Relaxed surfaces of ThCuAs2 (P4/nmm)

Miller indices refer to the conventional cell with roughly a = 4.0 Å, c = 9.9 Å. A slab's termination, or an adsorbate's site, needn't be the most stable one. Unless it was free, the lattice is the bulk crystal's, which may come from another functional.

A (102) slab (16 As, 8 Cu and 8 Th atoms), relaxed in r2SCAN:
32
Lattice="4.0682 0 0 0 12.7116 0 0 0 26.5598" pbc="T T F"
As 1.017 1.706 7.8
Th 1.017 11.476 8.135
Cu 1.017 8.024 8.227
As 1.017 5.66 8.466
As 3.051 9.313 8.621
Th 3.051 3.58 9.219
As 3.051 0.576 9.322
Cu 3.051 6.802 9.361
Cu 1.017 5.528 10.956
As 1.017 11.888 10.971
Th 1.017 8.82 11.064
As 1.017 3.08 11.536
As 3.051 6.703 11.932
Th 3.051 0.921 12.384
Cu 3.051 4.246 12.464
As 3.051 10.571 12.523
As 1.017 9.336 14.037
Cu 1.017 2.95 14.095
Th 1.017 6.274 14.176
As 1.017 0.493 14.628
As 3.051 4.116 15.023
Th 3.051 11.087 15.495
Cu 3.051 1.667 15.603
As 3.051 8.019 15.588
Cu 1.017 0.393 17.199
As 1.017 6.619 17.238
Th 1.017 3.616 17.341
As 1.017 10.594 17.939
As 3.051 1.536 18.094
Cu 3.051 11.883 18.333
Th 3.051 8.432 18.425
As 3.051 5.489 18.76

A (112) slab (20 As, 10 Cu and 10 Th atoms), relaxed in r2SCAN:
40
Lattice="5.7533 0 0 0 11.3351 0 0 0 26.5013" pbc="T T F"
As 0 10.226 7.89
As 1.667 2.742 8.173
As 4.086 2.742 8.173
Cu 1.599 8.336 8.273
Cu 4.154 8.336 8.273
Th 2.877 11.179 8.32
Th 2.877 5.535 8.425
As 0 6.432 8.766
As 2.877 8.905 10.416
Th 0 3.902 10.583
As 1.506 1.244 10.67
As 4.247 1.244 10.67
Th 0 9.889 10.826
Cu 1.361 6.903 10.851
Cu 4.392 6.903 10.851
As 2.877 4.907 11.285
As 0 7.535 12.87
Th 2.877 2.481 13.111
Cu 1.405 5.495 13.251
Cu 4.348 5.495 13.251
As 1.425 11.162 13.251
As 4.328 11.162 13.251
Th 2.877 8.508 13.39
As 0 3.454 13.631
As 2.877 6.083 15.216
Th 0 1.1 15.676
Cu 1.361 4.087 15.65
Cu 4.392 4.087 15.65
As 1.506 9.745 15.831
As 4.247 9.745 15.831
Th 0 7.087 15.919
As 2.877 2.084 16.086
As 0 4.558 17.736
Th 2.877 5.454 18.076
Cu 1.599 2.654 18.228
Cu 4.154 2.654 18.228
Th 2.877 11.146 18.181
As 1.667 8.247 18.328
As 4.086 8.247 18.328
As 0 0.763 18.611

A (101) slab (12 As, 6 Cu and 6 Th atoms), relaxed in r2SCAN with the first 8 atoms held:
24
Lattice="4.0682 0 0 0 10.5799 0 0 0 26.1536" pbc="T T F"
As 1.017 5.686 11.565
As 1.017 1.77 12.138
Cu 3.051 7.06 12.138
Th 3.051 3.849 13.004
Th 1.017 9.489 13.15
As 3.051 0.988 14.016
Cu 1.017 6.278 14.016
As 3.051 7.653 14.588
As 1.017 7.556 8.012
As 1.017 3.268 8.434
Cu 3.051 8.663 8.654
Th 3.051 5.564 9.2
Th 1.017 0.386 9.444
As 3.051 2.638 10.114
Cu 1.017 7.847 10.435
As 3.051 9.35 10.984
As 1.017 3.988 15.17
Cu 3.051 5.491 15.718
As 1.017 0.121 16.04
Th 3.051 2.372 16.71
Th 1.017 7.774 16.953
Cu 1.017 4.675 17.499
As 3.051 10.07 17.72
As 3.051 5.782 18.142

A (111) slab (32 As, 16 Cu and 16 Th atoms), relaxed in r2SCAN:
64
Lattice="10.5799 0 0 -3.1286 11.0731 0 0 0 26.6578" pbc="T T F"
As 3.218 2.587 7.913
As 2.528 5.002 7.912
As -1.569 5.552 8.365
As 7.445 11.054 8.37
Th 0.263 3.057 8.565
Th -1.455 8.561 8.614
Cu 6.976 6.601 9.334
Cu 6.25 9.097 9.345
Cu 8.58 1.036 9.397
Cu 7.88 3.604 9.386
Th 5.518 1.593 9.802
Th 3.958 7.061 9.787
As 1.079 7.831 9.955
As 0.329 10.51 9.952
As 5.752 4.61 10.138
As 4.139 10.139 10.097
As 2.61 2.205 10.293
As 1.811 5.008 10.294
As 9.296 2.621 11.172
As 7.691 8.157 11.181
Th 0.582 0.127 11.316
Th -0.999 5.734 11.313
Cu 7.877 0.666 12.023
Cu 7.095 3.531 12.037
Cu 6.317 6.187 12.029
Cu 5.454 9.132 12.017
Th 2.103 9.565 12.345
Th 3.847 4.071 12.462
As 5.632 1.57 12.805
As 4.064 7.147 12.798
As 1.793 2.027 13.261
As 1.026 4.745 13.26
As 0.168 7.55 13.398
As -0.599 10.267 13.397
As 7.71 5.147 13.86
As 6.142 10.725 13.853
Th 7.927 8.223 14.196
Th 9.671 2.73 14.313
Cu 7.025 0.556 14.635
Cu 6.32 3.162 14.641
Cu 5.457 6.107 14.628
Cu 4.679 8.764 14.621
Th 3.741 1.094 15.342
Th 2.193 6.56 15.344
As 4.083 4.137 15.477
As 2.478 9.674 15.486
As -0.617 7.286 16.363
As -1.416 10.089 16.364
As 6.022 7.684 16.519
As 7.635 2.155 16.561
As 0.865 1.785 16.705
As 0.115 4.463 16.703
Th 7.816 5.233 16.871
Th 6.256 10.701 16.855
Cu 6.322 0.185 17.261
Cu 5.524 3.197 17.313
Cu 4.798 5.693 17.324
Cu 3.894 8.69 17.272
Th 2.649 3.733 18.044
Th 0.931 9.238 18.092
As 4.329 1.24 18.288
As 2.763 6.742 18.293
As -1.334 7.292 18.746
As -2.024 9.708 18.744

A (103) slab (20 As, 10 Cu and 10 Th atoms), relaxed in r2SCAN with the first 16 atoms held:
40
Lattice="4.0682 0 0 0 15.6313 0 0 0 28.8166" pbc="T T F"
Cu 1.017 6.896 12.894
As 3.051 14.712 12.894
As 1.017 4.378 13.002
Th 3.051 2.076 13.381
Th 1.017 10.128 13.677
As 3.051 7.827 14.056
Cu 3.051 5.308 14.165
As 1.017 13.124 14.165
Cu 1.017 3.72 15.435
As 3.051 11.536 15.435
As 1.017 1.201 15.544
Th 3.051 14.531 15.923
Th 1.017 6.952 16.219
As 3.051 4.65 16.598
Cu 3.051 2.132 16.706
As 1.017 9.947 16.706
Cu 1.017 12.599 8.434
Th 1.017 0.756 8.824
As 3.051 14.161 8.791
As 1.017 3.744 9.089
Cu 3.051 11.552 9.248
Cu 1.017 10.352 10.055
As 3.051 2.525 10.261
As 1.017 7.651 10.52
Cu 3.051 8.883 10.695
Th 3.051 5.504 10.884
Th 1.017 13.27 11.144
As 1.017 0.696 11.653
As 3.051 11.085 11.671
Cu 1.017 0.585 18.049
As 3.051 8.355 17.951
As 1.017 13.663 18.155
Th 3.051 11.399 18.541
Th 1.017 3.694 18.746
Cu 3.051 14.81 18.866
As 3.051 1.548 19.135
As 1.017 6.646 19.294
As 3.051 5.31 20.506
As 1.017 10.334 20.54
Th 3.051 8.28 20.815

A (113) slab (20 As, 10 Cu and 10 Th atoms), relaxed in r2SCAN:
40
Lattice="5.7533 0 0 2.8766 13.033 0 0 0 26.5821" pbc="T T F"
As 2.877 11.05 7.896
Cu 2.876 8.651 8.313
Th 5.752 11.916 8.543
As 1.663 1.758 8.848
As 4.093 1.756 8.85
Th 2.877 4.439 9.544
Cu 1.608 7.256 9.923
Cu 4.145 7.257 9.924
As 5.753 9.235 10.044
As 5.753 5.303 10.095
Th 2.876 10.105 10.694
As 4.388 12.827 11.102
As 7.118 12.828 11.102
Th 5.754 2.439 11.433
Cu 1.375 5.369 12.223
Cu 4.378 5.37 12.223
As 2.877 3.338 12.26
As 2.876 7.403 12.274
Th 5.753 8.291 12.851
As 4.335 10.978 13.291
As 7.172 10.978 13.291
Th 2.877 0.632 13.731
As 5.754 1.52 14.308
As 5.753 5.585 14.322
Cu 1.501 3.554 14.359
Cu 4.252 3.553 14.359
Th 2.876 6.484 15.149
As 4.389 9.128 15.48
As 7.118 9.129 15.48
Th 2.877 11.851 15.888
As 2.877 3.62 16.487
As 5.754 12.721 16.538
Cu 1.269 1.667 16.659
Cu 4.485 1.666 16.658
Th 5.753 4.484 17.038
As 4.537 7.167 17.732
As 6.967 7.165 17.734
Th 5.754 10.04 18.039
Cu 5.754 0.271 18.269
As 2.877 10.906 18.686
